Relaxed surfaces of Zr5Pb3O (P63/mcm)

Miller indices refer to the conventional cell with roughly a = 8.6 Å, c = 5.9 Å. A slab's termination, or an adsorbate's site, needn't be the most stable one. Unless it was free, the lattice is the bulk crystal's, which may come from another functional.

A (0001) slab (8 O, 24 Pb and 40 Zr atoms), relaxed in r2SCAN:
72
Lattice="8.5536 0 0 0 14.8152 0 0 0 26.6509" pbc="T T F"
Zr 8.509 4.994 7.504
Zr 8.509 9.821 7.504
O 4.506 7.408 8.277
Pb 1.82 2.957 8.454
Pb 1.82 11.858 8.454
Pb 5.995 4.26 8.606
Pb 1.019 7.408 8.639
Pb 5.995 10.555 8.606
Pb 5.256 0 8.737
Zr 6.484 7.408 8.851
Zr 1.942 0 9.216
Zr 3.496 5.828 9.227
Zr 3.496 8.987 9.227
Zr 7.72 1.635 9.256
Zr 7.72 13.181 9.256
Zr 4.238 2.434 10.156
Zr 4.238 12.381 10.156
Zr 0.082 4.918 10.318
Zr 0.082 9.897 10.318
O 0.1 0 10.56
O 3.991 7.408 10.833
Pb 7.673 7.408 11.733
Pb 3.486 0 11.838
Pb 6.771 3.029 11.789
Pb 2.578 4.365 11.824
Pb 2.578 10.451 11.824
Pb 6.771 11.787 11.789
Zr 6.579 0 11.947
Zr 0.956 1.675 11.928
Zr 5.216 5.778 11.926
Zr 2.154 7.408 11.942
Zr 5.216 9.037 11.926
Zr 0.956 13.14 11.928
O 8.437 0 13.224
Zr 8.53 4.948 13.289
Zr 8.53 9.867 13.289
Zr 4.3 2.46 13.362
O 4.394 7.408 13.427
Zr 4.3 12.355 13.362
Zr 2.123 0 14.709
Zr 7.614 1.63 14.725
Zr 3.321 5.733 14.723
Zr 6.252 7.408 14.704
Zr 3.321 9.083 14.723
Zr 7.614 13.186 14.725
Pb 1.699 3.043 14.827
Pb 0.791 7.408 14.813
Pb 1.699 11.772 14.827
Pb 5.158 0 14.918
Pb 6.06 4.379 14.862
Pb 6.06 10.436 14.862
O 0.286 0 15.818
O 4.177 7.408 16.091
Zr 4.195 2.49 16.333
Zr 4.195 12.325 16.333
Zr 0.038 4.973 16.495
Zr 0.038 9.842 16.495
Zr 0.781 1.58 17.424
Zr 5.11 5.773 17.395
Zr 2.335 7.408 17.435
Zr 5.11 9.042 17.395
Zr 0.781 13.236 17.424
Zr 6.347 0 17.8
Pb 7.574 7.408 17.914
Pb 3.258 0 18.012
Pb 6.835 3.147 18.045
Pb 6.835 11.668 18.045
Pb 2.457 4.45 18.197
Pb 2.457 10.365 18.197
O 8.324 0 18.374
Zr 4.322 2.413 19.147
Zr 4.322 12.402 19.147

A (0001) slab (4 O, 12 Pb and 20 Zr atoms), relaxed in r2SCAN with the first 18 atoms held:
36
Lattice="8.5536 0 0 -4.2768 7.4076 0 0 0 25.1946" pbc="T T F"
Zr 1.935 0 10.413
Pb 5.122 0 10.413
Zr -0.967 1.676 10.413
Pb 1.716 2.972 10.413
Pb -2.561 4.436 10.413
Zr 3.309 5.732 10.413
O 0 0 11.869
Zr 4.277 2.469 11.869
Zr 0 4.938 11.869
Pb 3.431 0 13.325
Zr 6.619 0 13.325
Zr 0.967 1.676 13.325
Pb -1.716 2.972 13.325
Pb 2.561 4.436 13.325
Zr -3.309 5.732 13.325
O 0 0 14.782
Zr 4.277 2.469 14.782
Zr 0 4.938 14.782
Pb 3.401 0 7.267
Pb -1.701 2.946 7.267
Pb 2.576 4.462 7.267
Zr 6.63 0 7.791
Zr 0.962 1.666 7.791
Zr -3.315 5.742 7.791
Zr 4.277 2.469 8.726
Zr 0 4.938 8.726
O 0 0 9.048
Zr 1.865 0 16.132
Zr -0.932 1.615 16.132
Zr 3.345 5.793 16.132
Pb 5.058 0 16.488
Pb 1.748 3.027 16.488
Pb -2.529 4.38 16.488
O 0 0 17.17
Zr 4.277 2.469 17.666
Zr 0 4.938 17.666

A (11-22) slab (10 O, 30 Pb and 50 Zr atoms), relaxed in r2SCAN:
90
Lattice="10.3489 0 0 0 14.8152 0 0 0 26.0853" pbc="T T F"
Pb 6.824 0 7.325
Pb 5.968 4.509 7.652
Pb 5.968 10.306 7.652
Pb 0.174 4.439 8.031
Pb 0.174 10.376 8.031
Zr 1.871 1.631 8.054
Zr 8.115 2.605 8.13
Zr 8.115 12.21 8.13
Zr 1.871 13.184 8.054
Zr 3.095 4.721 8.166
Zr 3.095 10.094 8.166
O 3.308 0 8.369
Zr 6.231 7.408 8.398
Pb 9.729 0 8.509
O 8.359 7.408 8.747
Zr 0.23 7.408 8.785
Zr 4.885 1.646 9.01
Zr 4.885 13.169 9.01
Pb 3.262 7.408 9.445
Zr 8.29 5.515 9.894
Zr 8.29 9.3 9.894
Zr 10.085 2.444 10.444
Zr 10.085 12.371 10.444
Pb 2.699 3.015 10.527
Pb 2.699 11.8 10.527
Zr 4.89 4.996 10.584
Zr 4.89 9.819 10.584
Zr 2.53 0 10.67
O 4.845 0 10.73
Zr 7.319 0 10.673
Pb 7.084 2.923 10.861
O 10.303 7.408 10.867
Pb 7.084 11.892 10.861
Zr 1.453 5.742 11.391
Pb 6.445 7.408 11.419
Zr 1.453 9.073 11.391
Pb 10.167 0 12.149
Zr 4.943 1.68 12.471
Zr 4.943 13.135 12.471
Pb 9.478 4.41 12.701
Pb 9.478 10.405 12.701
Zr 9.32 7.408 12.949
O 6.558 0 13.043
Zr 1.384 2.408 13.043
Zr 6.558 4.907 13.043
O 1.384 7.408 13.043
Zr 6.558 9.908 13.043
Zr 1.384 12.408 13.043
Zr 3.797 7.408 13.136
Pb 3.639 4.41 13.384
Pb 3.639 10.405 13.384
Zr 8.174 1.68 13.614
Zr 8.174 13.135 13.614
Pb 2.95 0 13.937
Zr 1.315 5.742 14.694
Pb 6.672 7.408 14.666
Zr 1.315 9.073 14.694
Pb 6.033 2.923 15.225
O 2.814 7.408 15.218
Pb 6.033 11.892 15.225
Zr 0.238 0 15.415
Zr 5.798 0 15.412
O 8.272 0 15.355
Zr 8.227 4.996 15.501
Zr 8.227 9.819 15.501
Zr 3.032 2.444 15.642
Pb 0.069 3.015 15.559
Pb 0.069 11.8 15.559
Zr 3.032 12.371 15.642
Zr 4.827 5.515 16.192
Zr 4.827 9.3 16.192
Pb 9.855 7.408 16.64
Zr 8.232 1.646 17.075
Zr 8.232 13.169 17.075
Zr 2.538 7.408 17.3
O 4.758 7.408 17.338
Pb 3.388 0 17.576
O 9.809 0 17.717
Zr 6.886 7.408 17.687
Zr 10.022 4.721 17.919
Zr 10.022 10.094 17.919
Zr 0.897 1.631 18.032
Zr 5.002 2.605 17.955
Zr 5.002 12.21 17.955
Zr 0.897 13.184 18.032
Pb 2.594 4.439 18.054
Pb 2.594 10.376 18.054
Pb 7.149 4.509 18.433
Pb 7.149 10.306 18.433
Pb 6.293 0 18.76

A (10-12) slab (8 O, 24 Pb and 40 Zr atoms), relaxed in r2SCAN:
72
Lattice="8.5536 0 0 0 15.9194 0 0 0 25.8428" pbc="T T F"
Pb 1.66 3.119 7.602
Pb 2.635 10.992 7.658
O 8.516 0.035 8.212
Pb 5.023 0.282 8.204
Pb 7.674 8.24 8.2
Zr 8.504 5.46 8.279
Zr 4.34 13.363 8.331
Zr 7.677 1.863 8.606
Zr 5.184 9.834 8.729
Zr 1.871 0.458 9.09
Zr 4.278 3 9.06
Zr 2.311 8.478 9.223
Zr 0.041 10.879 9.213
Pb 2.6 5.546 9.581
Pb 1.732 13.421 9.718
Zr 7.596 14.846 9.703
Zr 5.225 6.999 9.815
Pb 6.735 4.3 10.228
Pb 6.112 12.232 10.313
O 0.05 1.082 10.485
O 4.229 8.966 10.521
Zr 0.963 3.199 10.975
Zr 8.515 6.725 10.979
Zr 4.326 14.654 10.995
Zr 3.329 11.105 11.06
Pb 3.473 1.566 11.485
Zr 6.621 1.579 11.609
Pb 0.807 9.5 11.669
Zr 6.204 9.559 11.742
Zr 4.262 4.476 11.899
Zr 0.028 12.368 12.02
Zr 1.005 0.033 12.26
Zr 3.308 8.008 12.358
Pb 6.848 14.711 12.727
Pb 6.011 6.749 12.78
O 0.004 2.131 12.885
O 4.281 10.092 12.958
Pb 1.734 5.474 13.063
Pb 2.572 13.432 13.116
Zr 7.585 4.215 13.485
Zr 5.282 12.191 13.583
Zr 4.305 15.775 13.823
Zr 8.539 7.747 13.944
Zr 1.927 2.664 14.101
Pb 5.083 2.723 14.174
Zr 2.344 10.644 14.234
Pb 7.75 10.657 14.358
Zr 7.605 1.118 14.782
Zr 0.049 13.489 14.848
Zr 4.238 5.498 14.864
Zr 5.24 9.024 14.867
O 8.506 3.257 15.322
O 4.327 11.141 15.358
Pb 1.835 15.91 15.53
Pb 2.459 7.923 15.615
Zr 0.948 5.224 16.027
Zr 3.32 13.296 16.14
Pb 6.008 14.722 16.125
Pb 6.877 6.677 16.262
Zr 4.318 1.344 16.63
Zr 6.587 3.746 16.62
Zr 0.001 9.223 16.783
Zr 6.148 11.765 16.752
Zr 0.908 2.389 17.114
Zr 3.4 10.36 17.237
Zr 0.063 14.78 17.512
Pb 3.397 3.983 17.643
Zr 4.227 6.763 17.564
Pb 0.746 11.941 17.639
O 4.24 12.188 17.631
Pb 6.911 1.231 18.185
Pb 5.936 9.104 18.241

A (10-11) slab (6 O, 18 Pb and 30 Zr atoms), relaxed in r2SCAN with the first 18 atoms held:
54
Lattice="8.5536 0 0 4.2768 9.4238 0 0 0 28.1542" pbc="T T F"
Pb 1.716 2.166 12.079
Zr 4.277 9.143 12.15
Pb 3.431 6.302 12.532
Zr 6.619 6.302 12.532
Zr 4.277 3.461 12.913
Pb 5.992 1.014 12.984
Zr 9.521 4.985 13.568
O 8.554 7.202 13.677
Zr 7.586 9.42 13.786
Zr 8.554 1.52 14.44
Pb 6.838 3.966 14.369
Pb 5.122 8.102 14.821
Zr 10.488 8.102 14.821
Zr 4.277 5.261 15.203
Pb 2.561 2.815 15.274
Zr 7.586 6.785 15.857
O 8.554 9.003 15.966
Zr 5.244 1.796 16.075
Pb 6.041 7.891 7.408
Zr 4.418 5.451 7.563
Pb 3.57 2.625 7.673
Pb 10.296 6.734 8.171
Zr 8.507 9.136 8.225
Zr 6.746 2.974 8.414
Zr 1.148 1.435 9.16
O 8.603 3.577 9.272
Zr 7.661 5.836 9.408
Pb 6.903 0.314 9.589
Zr 4.3 7.312 9.832
Zr 10.512 4.427 10.137
Pb 5.086 4.516 10.292
Zr 4.292 1.623 10.562
Pb 6.863 8.609 10.681
Zr 7.566 3.188 11.36
O 8.554 5.389 11.466
Zr 9.555 7.628 11.464
Pb 10.268 5.84 16.742
Zr 8.592 3.321 16.804
Zr 2.379 0.379 17.059
Pb 7.755 0.462 17.105
Pb 6.023 4.653 17.456
Zr 4.374 7.095 17.63
O 4.315 1.413 18.039
Zr 9.512 8.572 18.142
Zr 3.24 3.677 18.275
Zr 6.273 2.258 19.116
Zr 8.377 5.298 19.095
Pb 6.8 7.781 19.675
Zr 3.361 1.217 19.921
Pb 9.227 2.493 19.855
Zr 12.575 9.03 19.874
Pb 10.992 6.487 20.09
O 4.499 3.097 20.153
Zr 5.077 5.128 20.241
